Relaxed crystal structures

La2Mg2Te5 (R-3m), relaxed in r2SCAN+rVV10:
{"group": "R-3m", "cell": {"a": 4.646, "c": 53.001}, "sites": [["La", "6c", 0, 0, 0.2945], ["Mg", "6c", 0, 0, 0.1867], ["Te", "3a", 0, 0, 0], ["Te", "6c", 0, 0, 0.1322], ["Te", "6c", 0, 0, 0.4019]]}

La2Mg2Te5 (Cmc21), relaxed in r2SCAN+rVV10:
{"group": "Cmc2_1", "cell": {"a": 4.455, "b": 18.873, "c": 13.154}, "sites": [["La", "4a", 0, 0.1135, 0.185], ["La", "4a", 0, 0.8698, 0.301], ["Mg", "4a", 0, 0.7949, 0.0127], ["Mg", "4a", 0, 0.435, 0.9583], ["Te", "4a", 0, 0.9517, 0.0692], ["Te", "4a", 0, 0.6434, 0.9978], ["Te", "4a", 0, 0.3066, 0.8505], ["Te", "4a", 0, 0.2866, 0.1612], ["Te", "4a", 0, 0.5017, 0.7767]]}

La2Mg2Te5 (Pnma), relaxed in r2SCAN+rVV10:
{"group": "Pnma", "cell": {"a": 12.915, "b": 4.462, "c": 19.454}, "sites": [["La", "4c", 0.9659, 0.25, 0.1898], ["La", "4c", 0.3798, 0.75, 0.8999], ["Mg", "4c", 0.2788, 0.75, 0.1537], ["Mg", "4c", 0.1668, 0.25, 0.0175], ["Te", "4c", 0.4892, 0.75, 0.1896], ["Te", "4c", 0.0849, 0.75, 0.0817], ["Te", "4c", 0.3811, 0.25, 0.0293], ["Te", "4c", 0.2205, 0.25, 0.2337], ["Te", "4c", 0.1935, 0.25, 0.8783]]}

La2Mg2Te5 (Pmc21), relaxed in r2SCAN+rVV10:
{"group": "Pmc2_1", "cell": {"a": 4.548, "b": 42.585, "c": 12.568}, "sites": [["La", "2a", 0, 0.0178, 0.9657], ["La", "2a", 0, 0.0712, 0.2836], ["La", "2b", 0.5, 0.0704, 0.6725], ["La", "2b", 0.5, 0.123, -0.0096], ["La", "2b", 0.5, 0.1592, 0.489], ["La", "2a", 0, 0.2105, 0.7902], ["La", "2b", 0.5, 0.2129, 0.1727], ["La", "2a", 0, 0.2661, 0.4659], ["Mg", "2b", 0.5, 0.2975, 0.8397], ["Mg", "2a", 0, 0.3447, 0.5926], ["Mg", "2a", 0, 0.3308, 0.1136], ["Mg", "2b", 0.5, 0.3883, 0.3529], ["Mg", "2b", 0.5, 0.3945, 0.858], ["Mg", "2a", 0, 0.4433, 0.1082], ["Mg", "2a", 0, 0.4484, 0.6026], ["Mg", "2b", 0.5, 0.4981, 0.3558], ["Te", "2b", 0.5, 0.0356, 0.4327], ["Te", "2a", 0, 0.0137, 0.7059], ["Te", "2b", 0.5, 0.0543, 0.0996], ["Te", "2a", 0, 0.0867, 0.8566], ["Te", "2a", 0, 0.1062, 0.5224], ["Te", "2b", 0.5, 0.1277, 0.2512], ["Te", "2b", 0.5, 0.1541, 0.7471], ["Te", "2a", 0, 0.175, 0.0299], ["Te", "2a", 0, 0.1976, 0.3567], ["Te", "2b", 0.5, 0.2289, 0.5938], ["Te", "2b", 0.5, 0.2413, 0.937], ["Te", "2a", 0, 0.2718, 0.2104], ["Te", "2b", 0.5, 0.3303, 0.4621], ["Te", "2a", 0, 0.2922, 0.7178], ["Te", "2b", 0.5, 0.3431, 0.9915], ["Te", "2a", 0, 0.3883, 0.2295], ["Te", "2a", 0, 0.395, 0.7289], ["Te", "2b", 0.5, 0.4481, 0.9818], ["Te", "2b", 0.5, 0.4433, 0.4768], ["Te", "2a", 0, 0.4982, 0.2293]]}

La2Te3 (Pnma), relaxed in r2SCAN+rVV10:
{"group": "Pnma", "cell": {"a": 12.473, "b": 4.523, "c": 12.115}, "sites": [["La", "4c", 0.9873, 0.25, 0.3133], ["La", "4c", 0.3058, 0.25, 0.5022], ["Te", "4c", 0.0456, 0.25, 0.8753], ["Te", "4c", 0.8789, 0.25, 0.5569], ["Te", "4c", 0.2276, 0.25, 0.2016]]}

La2MgTe4 (Fd-3m), relaxed in r2SCAN+rVV10:
{"group": "Fd-3m", "origin": 2, "cell": {"a": 12.927}, "sites": [["Mg", "8a", 0.125, 0.125, 0.125], ["La", "16d", 0.5, 0.5, 0.5], ["Te", "32e", 0.251, 0.251, 0.251]]}

La2Mg2Te5 (P-4m2), relaxed in r2SCAN+rVV10:
{"group": "P-4m2", "cell": {"a": 4.482, "c": 15.544}, "sites": [["La", "2g", 0, 0.5, 0.6361], ["Mg", "2g", 0, 0.5, 0.1057], ["Te", "1a", 0, 0, 0], ["Te", "2f", 0.5, 0.5, 0.2118], ["Te", "2g", 0, 0.5, 0.4211]]}

La2Mg2Te5 (P42/nmc), relaxed in r2SCAN+rVV10:
{"group": "P4_2/nmc", "origin": 1, "cell": {"a": 4.485, "c": 31.038}, "sites": [["La", "4d", 0, 0.5, 0.3179], ["Mg", "4d", 0, 0.5, 0.0529], ["Te", "2a", 0, 0, 0], ["Te", "4c", 0, 0, 0.606], ["Te", "4d", 0, 0.5, 0.2105]]}

La2Mg2Te5 (P-4m2), relaxed in r2SCAN+rVV10:
{"group": "P-4m2", "cell": {"a": 4.479, "c": 124.312}, "sites": [["La", "2g", 0, 0.5, 0.2307], ["La", "2g", 0, 0.5, 0.3028], ["La", "2g", 0, 0.5, 0.3749], ["La", "2g", 0, 0.5, 0.447], ["La", "2g", 0, 0.5, 0.7353], ["La", "2g", 0, 0.5, 0.6632], ["La", "2g", 0, 0.5, 0.5911], ["La", "2g", 0, 0.5, 0.519], ["Mg", "2g", 0, 0.5, 0.0132], ["Mg", "2g", 0, 0.5, 0.0661], ["Mg", "2g", 0, 0.5, 0.1191], ["Mg", "2g", 0, 0.5, 0.172], ["Mg", "2g", 0, 0.5, 0.9603], ["Mg", "2g", 0, 0.5, 0.9074], ["Mg", "2g", 0, 0.5, 0.8545], ["Mg", "2g", 0, 0.5, 0.8016], ["Te", "1a", 0, 0, 0], ["Te", "2f", 0.5, 0.5, 0.0265], ["Te", "2f", 0.5, 0.5, 0.0794], ["Te", "2f", 0.5, 0.5, 0.1323], ["Te", "2f", 0.5, 0.5, 0.1852], ["Te", "2e", 0, 0, 0.0529], ["Te", "2e", 0, 0, 0.1058], ["Te", "2e", 0, 0, 0.1587], ["Te", "2e", 0, 0, 0.2117], ["Te", "2g", 0, 0.5, 0.7622], ["Te", "2g", 0, 0.5, 0.69], ["Te", "2g", 0, 0.5, 0.618], ["Te", "2g", 0, 0.5, 0.5459], ["Te", "2g", 0, 0.5, 0.2575], ["Te", "2g", 0, 0.5, 0.3296], ["Te", "2g", 0, 0.5, 0.4017], ["Te", "2g", 0, 0.5, 0.4738], ["Te", "2f", 0.5, 0.5, 0.2837], ["Te", "2e", 0, 0, 0.3558], ["Te", "2f", 0.5, 0.5, 0.4279], ["Te", "1d", 0, 0, 0.5]]}

La2Mg2Te5 (Pm), relaxed in r2SCAN+rVV10:
{"group": "Pm", "cell": {"a": 8.69, "b": 4.509, "c": 62.635, "beta": 90.17}, "sites": [["La", "1a", 0.64, 0, 0.0125], ["La", "1b", 0.2441, 0.5, 0.0585], ["La", "1a", 0.7816, 0, 0.082], ["La", "1b", 0.3855, 0.5, 0.128], ["La", "1b", 0.8846, 0.5, 0.1531], ["La", "1a", 0.2856, 0, 0.1981], ["La", "1b", 0.7456, 0.5, 0.2231], ["La", "1a", 0.1841, 0, 0.2667], ["La", "1a", 0.1396, 0, 0.9878], ["La", "1b", 0.7417, 0.5, 0.9418], ["La", "1a", 0.2776, 0, 0.9182], ["La", "1b", 0.8797, 0.5, 0.8722], ["La", "1b", 0.3796, 0.5, 0.8475], ["La", "1a", 0.7726, 0, 0.8012], ["La", "1b", 0.2306, 0.5, 0.7784], ["La", "1a", 0.6712, 0, 0.7321], ["Mg", "1a", 0.8635, 0, 0.3085], ["Mg", "1a", 0.3839, 0, 0.317], ["Mg", "1b", 0.1202, 0.5, 0.3644], ["Mg", "1b", 0.6348, 0.5, 0.3665], ["Mg", "1a", 0.3769, 0, 0.4178], ["Mg", "1a", 0.8806, 0, 0.4195], ["Mg", "1b", 0.1319, 0.5, 0.4721], ["Mg", "1b", 0.6278, 0.5, 0.4716], ["Mg", "1a", 0.3828, 0, 0.5254], ["Mg", "1a", 0.879, 0, 0.5248], ["Mg", "1b", 0.1291, 0.5, 0.5779], ["Mg", "1b", 0.6351, 0.5, 0.5789], ["Mg", "1a", 0.3732, 0, 0.6307], ["Mg", "1a", 0.8924, 0, 0.6325], ["Mg", "1b", 0.1526, 0.5, 0.6873], ["Mg", "1b", 0.6236, 0.5, 0.682], ["Te", "1b", 0.3554, 0.5, 0.0087], ["Te", "1a", 0.0145, 0, 0.0396], ["Te", "1b", 0.6318, 0.5, 0.0511], ["Te", "1a", 0.394, 0, 0.0894], ["Te", "1b", 1.011, 0.5, 0.1009], ["Te", "1a", 0.6705, 0, 0.1318], ["Te", "1a", 0.1689, 0, 0.1488], ["Te", "1b", 0.5156, 0.5, 0.1798], ["Te", "1a", 0.8957, 0, 0.1919], ["Te", "1b", 0.1327, 0.5, 0.2298], ["Te", "1a", 0.5192, 0, 0.2394], ["Te", "1b", 0.8965, 0.5, 0.2807], ["Te", "1b", 0.3947, 0.5, 0.2901], ["Te", "1b", 0.855, 0.5, 0.9915], ["Te", "1a", 0.5126, 0, 0.9606], ["Te", "1b", 0.1296, 0.5, 0.9491], ["Te", "1a", 0.8897, 0, 0.9108], ["Te", "1b", 0.5068, 0.5, 0.8993], ["Te", "1a", 0.1643, 0, 0.8684], ["Te", "1a", 0.6641, 0, 0.8512], ["Te", "1b", 1.0026, 0.5, 0.8203], ["Te", "1a", 0.3859, 0, 0.8089], ["Te", "1b", 0.6158, 0.5, 0.7695], ["Te", "1a", 0.0103, 0, 0.7605], ["Te", "1b", 0.4057, 0.5, 0.7154], ["Te", "1b", 0.8751, 0.5, 0.7092], ["Te", "1a", 0.1096, 0, 0.3383], ["Te", "1a", 0.6447, 0, 0.3407], ["Te", "1b", 0.3744, 0.5, 0.3916], ["Te", "1b", 0.8827, 0.5, 0.3937], ["Te", "1a", 0.133, 0, 0.4462], ["Te", "1a", 0.6258, 0, 0.4456], ["Te", "1b", 0.3818, 0.5, 0.4995], ["Te", "1b", 0.8791, 0.5, 0.4988], ["Te", "1a", 0.1297, 0, 0.552], ["Te", "1a", 0.6333, 0, 0.5528], ["Te", "1b", 0.3793, 0.5, 0.605], ["Te", "1b", 0.8862, 0.5, 0.6063], ["Te", "1a", 0.1397, 0, 0.6606], ["Te", "1a", 0.6282, 0, 0.6568]]}

La2Mg2Te5 (P42/nmc), relaxed in r2SCAN:
{"group": "P4_2/nmc", "origin": 1, "cell": {"a": 4.51, "c": 31.14}, "sites": [["La", "4d", 0, 0.5, 0.3179], ["Mg", "4d", 0, 0.5, 0.0528], ["Te", "2a", 0, 0, 0], ["Te", "4c", 0, 0, 0.6059], ["Te", "4d", 0, 0.5, 0.2103]]}

La2Mg2Te5 (Cmc21), relaxed in r2SCAN:
{"group": "Cmc2_1", "cell": {"a": 4.475, "b": 18.973, "c": 13.241}, "sites": [["La", "4a", 0, 0.1132, 0.185], ["La", "4a", 0, 0.869, 0.3004], ["Mg", "4a", 0, 0.7947, 0.0133], ["Mg", "4a", 0, 0.4354, 0.9583], ["Te", "4a", 0, 0.9508, 0.0691], ["Te", "4a", 0, 0.6437, 0.9981], ["Te", "4a", 0, 0.3073, 0.8513], ["Te", "4a", 0, 0.286, 0.1616], ["Te", "4a", 0, 0.5021, 0.7773]]}

La2Te3 (P42/nmc), relaxed in r2SCAN+rVV10:
{"group": "P4_2/nmc", "origin": 1, "cell": {"a": 4.454, "c": 18.001}, "sites": [["La", "4d", 0, 0.5, 0.1318], ["Te", "2a", 0, 0, 0], ["Te", "4d", 0, 0.5, 0.3176]]}

La2Mg2Te5 (P-4m2), relaxed in r2SCAN+rVV10:
{"group": "P-4m2", "cell": {"a": 4.479, "c": 31.109}, "sites": [["La", "2g", 0, 0.5, 0.0762], ["La", "2g", 0, 0.5, 0.7877], ["Mg", "2g", 0, 0.5, 0.3414], ["Mg", "2g", 0, 0.5, 0.5529], ["Te", "1a", 0, 0, 0], ["Te", "1d", 0, 0, 0.5], ["Te", "2e", 0, 0, 0.2883], ["Te", "2f", 0.5, 0.5, 0.3943], ["Te", "2g", 0, 0.5, 0.1836], ["Te", "2g", 0, 0.5, 0.8951]]}
